Relaxed structures: R-3 TiNb3O6(10-11) on Fd-3m Si(110)

1 cell of TiNb3O6(10-11) on 2 of Si(110), with [01-1-1] along [1-1-2]; the film is strained by +2.2% and −2.8% in the plane and +0.4% along its normal. The learned potential PET-MAD placed the film on the substrate, for up to three pairs of terminations. DFT then relaxed up to 6 Å on each side of the interface, with the rest of the substrate held and the rest of the film rigid, and the same atoms of each slab alone.

The interface (4 H, 24 Nb, 48 O, 48 Si and 8 Ti atoms), relaxed in r2SCAN+rVV10:
132
Lattice="3.8403 5.431 0 -3.8403 5.431 0 0 0 61.44" pbc="T T F"
H 0.008 2.223 6.951
H -1.909 4.58 6.951
H 1.932 4.58 6.951
H 0.008 7.654 6.951
Si 0.008 1.355 8.168
Si -1.913 5.451 8.167
Si 1.927 5.451 8.167
Si 0.008 6.786 8.168
Si 0.006 2.723 10.067
Si -1.913 4.077 10.066
Si 1.927 4.077 10.066
Si 0.006 8.154 10.067
Si 0.004 1.359 11.98
Si -1.918 5.435 11.981
Si 1.922 5.435 11.981
Si 0.004 6.79 11.98
Si 0 2.716 13.894
Si -1.92 4.073 13.894
Si 1.92 4.073 13.894
Si 0 8.146 13.894
Si 0 1.358 15.815
Si -1.92 5.431 15.815
Si 1.92 5.431 15.815
Si 0 6.789 15.815
Si 0 2.716 17.735
Si -1.92 4.073 17.735
Si 1.92 4.073 17.735
Si 0 8.146 17.735
Si 0 1.358 19.655
Si -1.92 5.431 19.655
Si 1.92 5.431 19.655
Si 0 6.789 19.655
Si 0 2.716 21.575
Si -1.92 4.073 21.575
Si 1.92 4.073 21.575
Si 0 8.146 21.575
Si 0 1.358 23.495
Si -1.92 5.431 23.495
Si 1.92 5.431 23.495
Si 0 6.789 23.495
Si -0.015 2.698 25.406
Si -1.901 4.085 25.392
Si 0.016 8.171 25.421
Si 1.898 4.064 25.462
Si -0.021 1.26 27.261
Si -1.876 5.47 27.271
Si 1.891 5.387 27.448
Si 0.027 6.864 27.377
Si -0.109 2.623 29.106
Si 1.83 3.881 29.34
Si -1.77 4.296 29.253
Si 0.167 8.291 29.307
O 0.415 7.25 30.631
O 1.297 4.369 30.94
Nb -0.5 5.528 31.409
Ti 0.196 2.304 31.636
O -2.094 6.716 31.687
O -1.262 3.707 32.072
O 2.896 6.427 32.147
Nb 1.15 7.54 32.55
Nb 1.857 4.859 32.916
O -0.353 8.826 33.062
O 0.872 3.084 33.449
Nb -1.375 7.016 33.626
Nb -0.674 4.35 33.988
O -2.437 5.414 34.327
O 1.77 8.142 34.513
O 2.575 5.161 34.86
Ti 0.26 9.507 34.975
Nb 0.935 6.326 35.095
O -0.691 7.685 35.46
O -0.097 4.678 35.916
O 0.619 9.595 36.804
O 1.201 6.602 37.275
Nb -0.422 7.958 37.631
Ti 0.252 4.774 37.753
O 1.772 3.705 37.852
O -1.251 6.147 38.214
O -0.908 3.438 38.412
Nb -2.662 4.52 38.736
Nb 1.88 7.27 39.113
O 3.51 5.814 39.258
O 0.857 5.46 39.671
Nb 2.483 3.999 39.812
Nb -0.659 6.747 40.191
O 1.426 2.395 40.516
O -2.067 5.122 40.71
O -1.258 2.13 41.073
Ti 0.268 1.067 41.172
Nb 0.938 8.743 41.295
O 3.167 4.662 41.655
O -0.096 7.103 42.12
O 0.619 1.159 43.008
O 1.201 9.028 43.479
Nb 3.418 4.953 43.835
Ti 0.252 7.2 43.957
O 1.772 6.131 44.056
O -1.251 8.573 44.418
O -0.908 5.864 44.616
Nb -2.662 6.945 44.94
Nb -1.96 4.264 45.317
O -0.331 2.808 45.462
O 0.857 7.885 45.875
Nb 2.483 6.425 46.016
Nb -0.659 9.172 46.395
O 1.426 4.821 46.72
O -2.067 7.547 46.914
O -1.258 4.556 47.277
Ti 0.268 3.492 47.376
Nb -2.902 5.738 47.499
O -0.674 1.657 47.859
O -0.096 9.529 48.324
O 0.619 3.584 49.212
O -2.634 6.028 49.673
Nb -0.42 1.934 50.054
Ti 0.267 9.641 50.155
O -2.036 3.142 50.285
O 2.608 5.549 50.624
O -0.857 8.279 50.813
Nb 1.24 3.89 51.126
Nb -1.963 6.703 51.5
O -0.318 5.225 51.565
O -2.952 4.884 52.087
Nb -1.337 3.379 52.238
Nb 3.235 6.149 52.697
O 1.461 7.191 52.961
O 1.843 4.553 53.118
Ti 0.178 5.791 53.284
O -1.198 7.023 53.48
Nb 0.936 2.715 53.714
O -0.554 4.187 54.033
O 0.02 1.185 54.472

The strained slab of R-3 TiNb3O6(10-11) alone (24 Nb, 48 O and 8 Ti atoms), relaxed in r2SCAN+rVV10:
80
Lattice="3.8403 5.431 0 -3.8403 5.431 0 0 0 38.4" pbc="T T F"
O 0.548 7.085 7.303
O 1.083 4.082 7.77
Nb -0.392 5.561 8.048
O -2.078 6.7 8.28
Ti 0.334 2.437 8.471
O -1.287 3.694 8.674
O 2.931 6.47 8.818
Nb 1.151 7.522 9.098
Nb 1.876 4.868 9.538
O -0.343 8.825 9.696
O 0.829 3.009 10.191
Nb -1.338 7.01 10.254
Nb -0.712 4.354 10.648
O -2.437 5.424 10.956
O 1.775 8.159 11.176
O 2.566 5.131 11.498
Ti 0.267 9.493 11.604
Nb 0.949 6.332 11.72
O -0.678 7.67 12.093
O -0.093 4.681 12.549
O 0.622 9.599 13.437
O 1.204 6.606 13.908
Nb -0.419 7.962 14.264
Ti 0.255 4.778 14.386
O 1.775 3.708 14.485
O -1.248 6.151 14.847
O -0.905 3.441 15.045
Nb -2.659 4.523 15.369
Nb 1.884 7.273 15.746
O 3.513 5.817 15.891
O 0.86 5.463 16.304
Nb 2.486 4.003 16.445
Nb -0.656 6.75 16.824
O 1.429 2.399 17.149
O -2.064 5.125 17.343
O -1.255 2.133 17.706
Ti 0.271 1.07 17.805
Nb 0.941 8.747 17.928
O 3.17 4.666 18.288
O -0.093 7.107 18.753
O 0.622 1.162 19.641
O 1.204 9.031 20.112
Nb 3.421 4.956 20.468
Ti 0.255 7.203 20.59
O 1.775 6.134 20.689
O -1.248 8.576 21.051
O -0.905 5.867 21.249
Nb -2.659 6.949 21.573
Nb -1.957 4.268 21.95
O -0.327 2.812 22.095
O 0.86 7.888 22.508
Nb 2.486 6.428 22.649
Nb -0.656 9.176 23.028
O 1.429 4.824 23.353
O -2.064 7.551 23.547
O -1.255 4.559 23.91
Ti 0.271 3.496 24.009
Nb -2.899 5.741 24.132
O -0.67 1.66 24.492
O -0.093 9.532 24.957
O 0.622 3.588 25.846
O -2.631 6.031 26.306
Nb -0.417 1.937 26.687
Ti 0.271 9.644 26.788
O -2.033 3.146 26.918
O 2.611 5.552 27.257
O -0.854 8.282 27.445
Nb 1.243 3.894 27.759
Nb -1.96 6.706 28.133
O -0.314 5.229 28.198
O -2.949 4.888 28.72
Nb -1.333 3.382 28.871
Nb 3.238 6.153 29.329
O 1.465 7.194 29.594
O 1.846 4.557 29.751
Ti 0.181 5.794 29.917
O -1.194 7.026 30.113
Nb 0.94 2.718 30.347
O -0.551 4.191 30.666
O 0.023 1.188 31.105
